Relaxed structures from a DFT study of N on C's site at the 30° Shockley partial in C (Fd-3m)

They can include metastable forms and reference structures, such as a clean host or a free molecule. Learned potentials proposed many of the starting structures, and made any amorphous part.

The defect in the perfect supercell (C575N, charge -1), relaxed in r2SCAN:
576
Lattice="13.0796 -12.3316 0 13.0796 12.3316 0 0 0 10.0687" pbc="T T T"
C 13.079 -10.793 0
C 14.533 -10.277 0
C 7.267 -6.68 -0.001
C 8.72 -6.167 -0.001
C 8.72 -4.625 0
C 5.814 -4.11 0.001
C 10.173 -4.111 -0.001
C 5.814 -2.569 0.001
C 10.173 -2.57 0
C 23.244 -2.591 0.004
C 2.906 -2.055 0.002
C 7.267 -2.055 0.001
C 11.626 -2.056 -0.001
C 2.907 -0.514 0.002
C 7.267 -0.513 0.002
C 11.626 -0.515 0.001
C 24.703 -0.522 0.001
C 4.36 0.001 0.001
C 8.72 0.001 0.002
C 13.079 0 0
C 4.362 1.544 0.001
C 8.721 1.542 0.004
C 13.08 1.541 0.002
C 5.815 2.059 0.001
C 10.175 2.055 0.004
C 14.533 2.055 0.001
C 5.819 3.603 0.001
C 10.176 3.594 0.011
C 14.533 3.596 0.003
C 7.273 4.12 0.004
C 11.628 4.11 0.007
C 15.986 4.111 0.001
C 11.63 5.65 0.01
C 7.284 5.667 0.004
C 15.987 5.652 0.003
C 8.749 6.171 0.049
C 13.081 6.164 0.007
C 17.44 6.166 0.001
C 13.083 7.706 0.011
C 17.44 7.707 0.002
C 10.178 8.191 0.049
C 14.534 8.22 0.005
C 14.533 9.761 0.004
C 11.62 10.267 0.004
C 13.078 12.329 0.001
C 8.862 7.607 0.234
C 19.641 -4.624 1.246
C 16.72 -4.11 1.248
C 21.079 -2.589 1.246
C 18.168 -2.057 1.249
C 19.621 -0.008 1.248
C 12.352 -10.278 1.258
C 12.353 -8.737 1.257
C 16.716 -8.733 1.257
C 9.446 -8.223 1.257
C 13.807 -8.222 1.257
C 9.446 -6.681 1.257
C 13.808 -6.68 1.256
C 18.173 -6.676 1.255
C 6.54 -6.166 1.258
C 10.899 -6.167 1.257
C 15.262 -6.165 1.254
C 6.54 -4.624 1.259
C 10.899 -4.625 1.257
C 15.263 -4.624 1.252
C 7.993 -4.111 1.259
C 12.353 -4.111 1.256
C 21.113 -4.139 1.278
C 3.634 -2.569 1.261
C 7.993 -2.569 1.259
C 12.352 -2.57 1.257
C 16.715 -2.569 1.251
C 5.087 -2.055 1.26
C 9.446 -2.055 1.259
C 13.806 -2.056 1.256
C 22.525 -2.066 1.255
C 0.727 -0.515 1.26
C 5.087 -0.513 1.26
C 9.447 -0.514 1.26
C 13.806 -0.514 1.257
C 18.166 -0.516 1.251
C 22.525 -0.522 1.255
C 2.18 0 1.26
C 6.54 0.001 1.26
C 10.9 -0.001 1.26
C 15.259 0 1.256
C 23.978 -0.005 1.258
C 2.181 1.542 1.259
C 6.541 1.542 1.26
C 10.901 1.539 1.263
C 15.259 1.541 1.258
C 19.62 1.537 1.252
C 23.979 1.538 1.257
C 3.635 2.057 1.259
C 7.994 2.055 1.262
C 12.354 2.054 1.262
C 16.713 2.055 1.256
C 21.073 2.052 1.254
C 7.999 3.595 1.266
C 12.355 3.595 1.265
C 16.713 3.597 1.258
C 21.073 3.594 1.256
C 5.09 4.114 1.258
C 9.46 4.089 1.283
C 13.808 4.11 1.263
C 18.166 4.11 1.258
C 9.46 5.616 1.283
C 13.809 5.651 1.265
C 18.167 5.652 1.259
C 6.549 6.17 1.255
C 10.912 6.157 1.275
C 15.262 6.165 1.263
C 10.938 7.707 1.283
C 15.263 7.707 1.264
C 12.378 8.216 1.283
C 16.714 8.221 1.262
C 12.357 9.758 1.266
C 13.807 10.275 1.263
C 13.08 -10.791 2.517
C 14.533 -10.276 2.517
C 10.173 -8.737 2.515
C 14.534 -8.735 2.516
C 11.626 -8.223 2.515
C 15.988 -8.22 2.515
C 7.267 -6.68 2.516
C 11.626 -6.681 2.515
C 15.988 -6.679 2.513
C 8.72 -6.167 2.516
C 13.08 -6.167 2.514
C 17.442 -6.165 2.512
C 8.72 -4.625 2.517
C 13.08 -4.625 2.513
C 17.445 -4.624 2.508
C 5.814 -4.111 2.519
C 10.172 -4.111 2.516
C 14.534 -4.111 2.511
C 18.9 -4.113 2.504
C 5.814 -2.569 2.519
C 10.173 -2.57 2.517
C 14.533 -2.57 2.513
C 18.896 -2.572 2.507
C 23.256 -2.573 2.521
C 2.908 -2.055 2.52
C 7.266 -2.055 2.518
C 11.626 -2.056 2.517
C 15.986 -2.056 2.51
C 20.351 -2.062 2.504
C 2.907 -0.514 2.519
C 7.267 -0.514 2.519
C 11.626 -0.515 2.518
C 15.986 -0.514 2.512
C 20.347 -0.519 2.508
C 24.706 -0.516 2.518
C 0 -0.001 2.518
C 4.36 0.001 2.518
C 8.72 -0.001 2.52
C 13.079 -0.001 2.517
C 17.439 0 2.51
C 21.799 -0.004 2.512
C 4.361 1.542 2.518
C 8.721 1.539 2.522
C 13.08 1.54 2.519
C 17.439 1.541 2.513
C 21.799 1.538 2.513
C 10.178 2.047 2.528
C 5.814 2.056 2.518
C 14.533 2.055 2.518
C 18.893 2.054 2.512
C 23.252 2.053 2.515
C 5.816 3.598 2.518
C 10.179 3.581 2.531
C 14.534 3.596 2.52
C 18.893 3.596 2.514
C 7.269 4.111 2.521
C 11.631 4.105 2.527
C 15.987 4.111 2.518
C 20.346 4.11 2.515
C 11.633 5.647 2.528
C 7.271 5.65 2.52
C 15.988 5.652 2.52
C 8.725 6.158 2.532
C 13.087 6.163 2.527
C 17.441 6.166 2.519
C 13.097 7.707 2.531
C 17.441 7.707 2.52
C 10.183 8.219 2.533
C 14.542 8.22 2.528
C 14.536 9.762 2.522
C 11.627 10.274 2.521
C 8.719 7.708 2.55
C 12.353 -10.277 3.775
C 12.353 -8.736 3.774
C 16.714 -8.734 3.775
C 9.446 -8.222 3.774
C 13.806 -8.222 3.774
C 9.447 -6.681 3.774
C 13.806 -6.68 3.773
C 18.167 -6.679 3.772
C 6.54 -6.166 3.776
C 10.899 -6.167 3.774
C 15.259 -6.166 3.771
C 6.541 -4.624 3.777
C 10.899 -4.625 3.774
C 15.258 -4.624 3.769
C 19.62 -4.624 3.769
C 7.993 -4.111 3.776
C 12.352 -4.111 3.773
C 16.711 -4.11 3.765
C 21.076 -4.113 3.788
C 3.635 -2.569 3.779
C 7.993 -2.569 3.777
C 12.352 -2.57 3.774
C 16.711 -2.569 3.767
C 21.073 -2.57 3.769
C 5.087 -2.055 3.778
C 9.446 -2.056 3.777
C 13.805 -2.056 3.772
C 18.165 -2.055 3.765
C 22.526 -2.057 3.773
C 0.727 -0.515 3.777
C 5.087 -0.513 3.777
C 9.447 -0.515 3.778
C 13.805 -0.514 3.774
C 18.165 -0.513 3.768
C 22.525 -0.515 3.772
C 2.18 0 3.777
C 6.54 0.001 3.778
C 10.901 -0.003 3.78
C 15.258 0 3.772
C 19.618 0.001 3.766
C 23.979 -0.002 3.775
C 2.18 1.541 3.776
C 6.541 1.542 3.778
C 10.901 1.536 3.783
C 15.259 1.542 3.775
C 19.618 1.542 3.769
C 23.979 1.54 3.774
C 3.634 2.056 3.776
C 7.994 2.055 3.78
C 12.354 2.053 3.781
C 16.712 2.056 3.773
C 21.072 2.055 3.771
C 7.995 3.596 3.781
C 12.355 3.595 3.783
C 16.713 3.597 3.775
C 21.073 3.596 3.773
C 5.087 4.112 3.775
C 9.449 4.106 3.786
C 13.808 4.11 3.781
C 18.166 4.111 3.774
C 9.448 5.648 3.787
C 13.809 5.651 3.783
C 18.167 5.652 3.776
C 6.541 6.166 3.773
C 10.902 6.164 3.785
C 15.262 6.165 3.781
C 10.904 7.707 3.787
C 15.265 7.707 3.784
C 12.358 8.22 3.786
C 16.716 8.221 3.781
C 12.354 9.761 3.781
C 13.807 10.276 3.78
C 13.079 -10.791 5.034
C 14.533 -10.277 5.034
C 10.173 -8.736 5.033
C 14.533 -8.735 5.033
C 11.626 -8.222 5.033
C 15.986 -8.221 5.033
C 7.267 -6.68 5.034
C 11.626 -6.681 5.032
C 15.985 -6.679 5.03
C 8.72 -6.166 5.034
C 13.079 -6.167 5.032
C 17.437 -6.165 5.029
C 8.72 -4.625 5.034
C 13.077 -4.625 5.03
C 17.433 -4.623 5.023
C 5.814 -4.11 5.037
C 10.173 -4.111 5.034
C 14.528 -4.111 5.027
C 18.885 -4.11 5.019
C 5.814 -2.569 5.036
C 10.173 -2.57 5.035
C 14.53 -2.569 5.029
C 18.888 -2.566 5.022
C 23.251 -2.569 5.035
C 2.907 -2.055 5.038
C 7.267 -2.055 5.036
C 11.626 -2.057 5.034
C 15.982 -2.054 5.026
C 20.343 -2.049 5.019
C 2.907 -0.514 5.036
C 7.267 -0.513 5.036
C 11.626 -0.516 5.036
C 15.983 -0.512 5.029
C 20.342 -0.508 5.023
C 24.705 -0.515 5.035
C -0.001 -0.001 5.035
C 4.36 0.001 5.036
C 8.72 0 5.037
C 13.079 -0.001 5.035
C 17.436 0.003 5.026
C 21.797 0.001 5.029
C 4.36 1.542 5.035
C 8.72 1.542 5.039
C 13.08 1.54 5.037
C 17.438 1.544 5.029
C 21.798 1.542 5.03
C 5.814 2.056 5.036
C 10.174 2.055 5.042
C 14.533 2.055 5.035
C 18.891 2.059 5.028
C 23.252 2.054 5.032
C 5.814 3.598 5.035
C 10.173 3.598 5.045
C 14.534 3.596 5.038
C 18.892 3.599 5.031
C 7.267 4.112 5.037
C 11.626 4.111 5.043
C 15.987 4.111 5.036
C 20.346 4.111 5.032
C 7.266 5.653 5.035
C 11.625 5.653 5.044
C 15.988 5.652 5.038
C 8.719 6.168 5.041
C 13.079 6.166 5.043
C 17.441 6.166 5.036
C 8.715 7.711 5.027
C 13.078 7.707 5.045
C 17.442 7.708 5.038
C 10.171 8.221 5.041
C 14.533 8.221 5.042
C 14.533 9.762 5.039
C 11.626 10.275 5.037
C 12.352 -10.278 6.293
C 12.353 -8.736 6.292
C 16.713 -8.734 6.292
C 9.446 -8.222 6.291
C 13.806 -8.222 6.292
C 9.447 -6.681 6.292
C 13.805 -6.68 6.29
C 18.164 -6.677 6.288
C 6.541 -6.166 6.293
C 10.9 -6.167 6.292
C 15.257 -6.166 6.288
C 19.615 -6.162 6.287
C 6.541 -4.624 6.294
C 10.899 -4.625 6.292
C 15.252 -4.623 6.284
C 19.606 -4.621 6.271
C 7.994 -4.111 6.293
C 12.352 -4.111 6.291
C 16.698 -4.109 6.278
C 21.067 -4.107 6.255
C 3.634 -2.569 6.296
C 7.993 -2.569 6.294
C 12.352 -2.57 6.292
C 16.704 -2.566 6.282
C 21.065 -2.558 6.271
C 5.087 -2.055 6.295
C 9.446 -2.055 6.294
C 13.804 -2.055 6.29
C 22.521 -2.053 6.287
C 18.155 -2.048 6.278
C 0.725 -0.515 6.295
C 5.087 -0.513 6.295
C 9.447 -0.514 6.295
C 13.805 -0.514 6.292
C 18.16 -0.508 6.282
C 22.523 -0.514 6.288
C 2.179 0 6.295
C 6.54 0.001 6.295
C 10.9 0 6.295
C 15.258 0.001 6.29
C 19.613 0.013 6.279
C 23.977 -0.001 6.292
C 2.18 1.541 6.293
C 6.541 1.544 6.295
C 10.9 1.542 6.298
C 15.259 1.542 6.292
C 19.615 1.548 6.284
C 23.979 1.54 6.292
C 3.633 2.056 6.293
C 7.994 2.058 6.297
C 12.353 2.055 6.297
C 16.712 2.057 6.291
C 21.071 2.056 6.289
C 7.993 3.601 6.298
C 12.352 3.597 6.299
C 16.713 3.597 6.293
C 21.073 3.597 6.291
C 5.087 4.113 6.292
C 9.444 4.117 6.305
C 13.806 4.111 6.297
C 18.166 4.111 6.292
C 9.44 5.665 6.308
C 13.806 5.653 6.3
C 18.167 5.652 6.294
C 10.895 6.17 6.305
C 15.26 6.166 6.297
C 10.885 7.709 6.308
C 15.26 7.707 6.299
C 12.346 8.221 6.305
C 16.713 8.221 6.296
C 12.35 9.761 6.298
C 13.804 10.275 6.297
C 15.986 -6.679 7.548
C 13.079 -6.167 7.55
C 17.437 -6.161 7.545
C 13.078 -4.625 7.549
C 17.417 -4.62 7.529
C 14.53 -4.111 7.547
C 18.852 -4.105 7.518
C 14.53 -2.569 7.547
C 18.875 -2.557 7.53
C 15.982 -2.054 7.545
C 20.327 -2.02 7.519
C 15.984 -0.513 7.547
C 20.334 -0.495 7.53
C 17.437 0.002 7.545
C 21.794 0 7.545
C 17.438 1.543 7.548
C 21.798 1.54 7.548
C 18.891 2.057 7.547
C 23.251 2.053 7.55
C 8.667 7.745 7.524
C 13.079 -10.792 7.552
C 14.533 -10.277 7.552
C 10.173 -8.737 7.55
C 14.533 -8.735 7.551
C 11.626 -8.223 7.55
C 15.987 -8.22 7.55
C 7.267 -6.68 7.551
C 11.626 -6.681 7.55
C 8.72 -6.167 7.551
C 8.72 -4.625 7.552
C 5.814 -4.11 7.553
C 10.173 -4.111 7.551
C 5.814 -2.569 7.553
C 10.173 -2.57 7.552
C 23.245 -2.572 7.554
C 2.906 -2.055 7.554
C 7.267 -2.055 7.553
C 11.626 -2.056 7.551
C 2.906 -0.514 7.553
C 7.267 -0.513 7.553
C 11.626 -0.515 7.553
C 24.702 -0.518 7.552
C 4.36 0.001 7.553
C 8.72 0.001 7.554
C 13.079 0 7.551
C 4.361 1.543 7.553
C 8.72 1.543 7.555
C 13.079 1.541 7.553
C 5.814 2.058 7.553
C 10.173 2.057 7.557
C 14.533 2.056 7.552
C 5.816 3.601 7.553
C 10.172 3.601 7.561
C 14.533 3.597 7.554
C 18.892 3.597 7.55
C 7.268 4.116 7.556
C 11.626 4.113 7.559
C 15.986 4.111 7.553
C 20.346 4.11 7.55
C 7.266 5.66 7.553
C 11.623 5.655 7.562
C 15.986 5.652 7.554
C 8.705 6.187 7.574
C 13.078 6.166 7.559
C 17.44 6.166 7.553
C 13.075 7.707 7.562
C 17.44 7.708 7.554
C 10.148 8.227 7.574
C 14.531 8.221 7.557
C 14.532 9.762 7.556
C 11.622 10.273 7.556
C 13.077 12.329 7.553
N 20.905 -3.993 8.535
C 19.611 -4.586 8.745
C 21.033 -2.574 8.746
C 12.351 -10.28 8.81
C 12.352 -8.737 8.809
C 16.717 -8.73 8.809
C 9.446 -8.223 8.809
C 13.806 -8.222 8.809
C 9.447 -6.681 8.809
C 13.807 -6.68 8.808
C 18.176 -6.664 8.806
C 6.54 -6.166 8.81
C 10.9 -6.167 8.809
C 15.26 -6.165 8.807
C 6.54 -4.624 8.811
C 10.899 -4.625 8.809
C 15.258 -4.624 8.806
C 7.993 -4.111 8.81
C 12.352 -4.111 8.808
C 16.71 -4.109 8.8
C 3.633 -2.569 8.812
C 7.993 -2.569 8.811
C 12.352 -2.57 8.809
C 16.71 -2.567 8.802
C 5.087 -2.055 8.812
C 9.446 -2.055 8.811
C 13.805 -2.056 8.807
C 18.16 -2.052 8.798
C 22.512 -2.083 8.805
C 0.726 -0.516 8.812
C 5.087 -0.513 8.812
C 9.447 -0.514 8.812
C 13.806 -0.514 8.809
C 18.163 -0.512 8.802
C 22.515 -0.529 8.806
C 2.18 0 8.812
C 6.54 0.002 8.812
C 10.9 0 8.812
C 15.258 0 8.807
C 19.616 0.001 8.8
C 23.973 -0.01 8.809
C 2.181 1.542 8.81
C 6.541 1.544 8.812
C 10.9 1.541 8.814
C 15.259 1.542 8.809
C 19.618 1.541 8.806
C 23.976 1.535 8.809
C 3.635 2.058 8.81
C 7.994 2.059 8.814
C 12.353 2.055 8.813
C 16.712 2.056 8.808
C 21.072 2.053 8.807
C 7.996 3.602 8.816
C 12.353 3.597 8.815
C 16.713 3.597 8.81
C 21.072 3.595 8.808
C 5.094 4.119 8.81
C 9.447 4.119 8.82
C 13.806 4.111 8.814
C 18.166 4.111 8.809
C 9.442 5.666 8.83
C 13.806 5.652 8.816
C 18.166 5.652 8.811
C 6.561 6.188 8.805
C 10.895 6.169 8.822
C 15.26 6.166 8.813
C 10.886 7.707 8.83
C 15.26 7.707 8.814
C 12.346 8.217 8.82
C 16.713 8.221 8.812
C 12.349 9.758 8.816
C 13.804 10.274 8.814
C 10.172 -8.738 10.067
C 14.534 -8.735 10.067
C 11.626 -8.223 10.067
C 15.989 -8.219 10.067
C 11.626 -6.681 10.067
C 15.99 -6.677 10.065
C 13.08 -6.167 10.066
C 17.447 -6.161 10.063
C 13.079 -4.625 10.066
C 17.452 -4.622 10.054
C 14.533 -4.111 10.064
C 18.917 -4.103 10.051
C 14.532 -2.569 10.065
C 18.895 -2.571 10.057
C 15.985 -2.055 10.063
C 20.347 -2.081 10.051
C 15.985 -0.514 10.065
C 20.348 -0.527 10.055
C 17.439 0 10.063
C 21.797 -0.009 10.063
C 17.439 1.541 10.066
C 21.798 1.536 10.065
C 18.892 2.055 10.065
C 23.251 2.051 10.067
C 18.893 3.596 10.067
C 20.346 4.11 10.067
